Relaxed surfaces of MgZnPt2 (I4/mmm)

Miller indices refer to the conventional cell with roughly a = 4.2 Å, c = 6.8 Å. A slab's termination, or an adsorbate's site, needn't be the most stable one. Unless it was free, the lattice is the bulk crystal's, which may come from another functional.

A (112) slab (4 Mg, 8 Pt and 4 Zn atoms), relaxed in RPBE:
16
Lattice="4.6572 0 0 0 5.8701 0 0 0 21.1565" pbc="T T F"
Mg 0.164 0 6.986
Zn 0.154 2.935 7.127
Pt 2.503 1.503 7.287
Pt 2.503 4.367 7.287
Pt 0.481 1.459 9.409
Pt 0.481 4.411 9.409
Zn 2.856 0 9.454
Mg 2.829 2.935 9.509
Mg 0.936 0 11.647
Pt 3.284 1.476 11.747
Zn 0.909 2.935 11.703
Pt 3.284 4.394 11.747
Pt 1.262 1.432 13.869
Pt 1.262 4.438 13.869
Zn 3.611 0 14.029
Mg 3.601 2.935 14.171
